Relaxed point defects in Ni5SiS2 (I4/mmm)

Each is one defect in a periodic cell, named by the atoms that it adds and removes. Nearby atoms may have rearranged, and its site needn't be the most stable one. Unless it was free, the lattice is the bulk crystal's, which may come from another functional.

One S vacancy (Ni45S17Si9, net moment 1 μB), relaxed in r2SCAN:
71
Lattice="10.5477 0 0 -5.2739 -5.2739 8.7414 0 -21.0954 17.4827" pbc="T T T"
Ni 0 -1.734 1.647
Ni 3.507 -1.759 1.708
Ni 7.04 -1.759 1.708
S 3.519 -3.519 3.024
S 7.029 -3.519 3.024
S 0 -3.421 3.008
S 1.759 -5.274 5.712
S 8.789 -5.274 5.712
S 5.274 -5.274 5.756
Ni 1.758 -7.031 7.044
Ni 5.274 -7.045 7.047
Ni 8.789 -7.031 7.044
Ni 0 -5.274 7.002
Ni 3.503 -5.274 7.047
Ni 7.045 -5.274 7.047
Si 0 -10.548 8.744
Ni -1.756 -8.792 8.742
Ni 1.756 -8.792 8.742
Ni 5.274 -8.845 8.74
Ni -1.703 -5.274 8.74
Ni 1.703 -5.274 8.74
Ni 5.274 -5.274 8.737
Si 3.521 -10.548 8.755
Si 7.027 -10.548 8.755
Si -3.531 -7.017 8.76
Si 0 -7.027 8.755
Si 3.531 -7.017 8.76
Ni 3.515 -12.314 10.45
Ni 7.033 -12.314 10.45
Ni -3.515 -8.781 10.45
Ni 3.515 -8.781 10.45
Ni 0 -12.311 10.451
Ni -1.763 -10.548 10.451
Ni 1.763 -10.548 10.451
Ni 5.274 -10.548 10.5
Ni 0 -8.784 10.451
S 5.274 -12.401 11.749
S -1.755 -12.303 11.765
S 1.755 -12.303 11.765
S 0 -14.062 14.454
S 3.513 -14.06 14.469
S 7.035 -14.06 14.469
Ni 0 -15.822 15.743
Ni 1.757 -17.58 15.785
Ni 5.274 -17.581 15.779
Ni 8.791 -17.58 15.785
Ni 3.514 -15.822 15.779
Ni 7.033 -15.822 15.779
Ni -1.757 -14.063 15.785
Ni 1.757 -14.063 15.785
Ni 5.274 -14.062 15.779
Si -1.743 -19.352 17.502
Si 1.743 -19.352 17.502
Si 5.274 -19.342 17.496
Ni -3.518 -17.577 17.484
Ni 3.518 -17.577 17.484
Ni 0 -17.524 17.481
Ni -1.734 -21.095 19.13
Ni 1.734 -21.095 19.13
Ni 0 -19.361 19.13
Ni 5.274 -21.095 19.241
Ni -3.507 -19.336 19.191
Ni 3.507 -19.336 19.191
S -3.421 -21.095 20.49
S 3.421 -21.095 20.49
S -1.761 -22.857 23.21
S 1.761 -22.857 23.21
S 5.274 -22.855 23.195
Ni -1.758 -24.612 24.527
Ni 1.758 -24.612 24.527
Ni 5.274 -24.599 24.529
